Relaxed structures from a DFT study of gaseous IrCp(C2H4)2; name: (cyclopentadienyl)bis(ethylene)iridium

They can include metastable forms and fragments. An ion may have rearranged or come apart. Learned potentials proposed many of the starting structures.

The cation of IrCp(C2H4)2 (9 C, 13 H and 1 Ir atoms, charge +1, doublet), relaxed in ωB97X-D3(BJ):
23
pbc="F F F"
Ir 0.148 0.082 -0.152
C 1.997 0.629 0.946
C 0.918 1.483 1.35
C -0.069 0.66 2
C 0.367 -0.691 1.94
C 1.633 -0.718 1.26
H 2.909 0.944 0.436
H 0.893 2.569 1.262
H -1 1.007 2.448
H -0.17 -1.554 2.332
H 2.238 -1.606 1.073
C -0.821 -1.735 -0.896
C 0.381 -1.527 -1.59
H -1.78 -1.474 -1.355
H -0.88 -2.486 -0.104
H 0.371 -1.106 -2.6
H 1.265 -2.121 -1.341
C -0.926 1.184 -1.69
C -1.705 1.218 -0.532
H -1.2 0.528 -2.522
H -0.297 2.043 -1.953
H -1.694 2.104 0.108
H -2.577 0.567 -0.42

The anion of IrCp(C2H4)2 (9 C, 13 H and 1 Ir atoms, charge -1, doublet), relaxed in ωB97X-D3(BJ):
23
pbc="F F F"
Ir -0.081 0.006 -0.219
C 1.848 0.647 1.03
C 0.613 1.299 1.396
C -0.174 0.33 2.11
C 0.645 -0.836 2.333
C 1.837 -0.658 1.609
H 2.683 1.108 0.501
H 0.383 2.361 1.282
H -1.134 0.53 2.59
H 0.307 -1.768 2.792
H 2.623 -1.407 1.477
C -0.125 -1.361 -1.781
C -0.936 -1.876 -0.691
H 0.833 -1.852 -2.009
H -0.636 -1.008 -2.693
H -0.552 -2.719 -0.097
H -2.031 -1.885 -0.795
C -1.561 1.128 -1.124
C -0.283 1.628 -1.597
H -2.153 1.747 -0.431
H -2.2 0.564 -1.823
H 0.024 1.419 -2.631
H 0.072 2.602 -1.23
